Relaxed crystal structures

Sc3Cu4Ge2 (P-62m), no spin, relaxed in r2SCAN:
{"group": "P-62m", "cell": {"a": 6.468, "c": 3.929}, "sites": [["Sc", "3g", 0.5899, 0, 0.5], ["Cu", "3f", 0.2374, 0, 0], ["Ge", "2c", "1/3", "2/3", 0], ["Cu", "1b", 0, 0, 0.5]]}

TiCuGe (P63mc), relaxed in r2SCAN:
{"group": "P6_3mc", "cell": {"a": 4.088, "c": 5.94}, "sites": [["Ti", "2a", 0, 0, 0], ["Cu", "2b", "1/3", "2/3", 0.2906], ["Ge", "2b", "1/3", "2/3", 0.7341]]}

HfCuGe (P63/mmc), no spin, relaxed in r2SCAN:
{"group": "P6_3/mmc", "cell": {"a": 4.101, "c": 6.525}, "sites": [["Hf", "2a", 0, 0, 0], ["Cu", "2c", "1/3", "2/3", 0.25], ["Ge", "2d", "1/3", "2/3", 0.75]]}

ScCuGe (P-6m2), relaxed in r2SCAN:
{"group": "P-6m2", "cell": {"a": 4.107, "c": 6.708}, "sites": [["Sc", "1a", 0, 0, 0], ["Sc", "1b", 0, 0, 0.5], ["Cu", "2h", "1/3", "2/3", 0.2008], ["Ge", "2i", "2/3", "1/3", 0.2749]]}
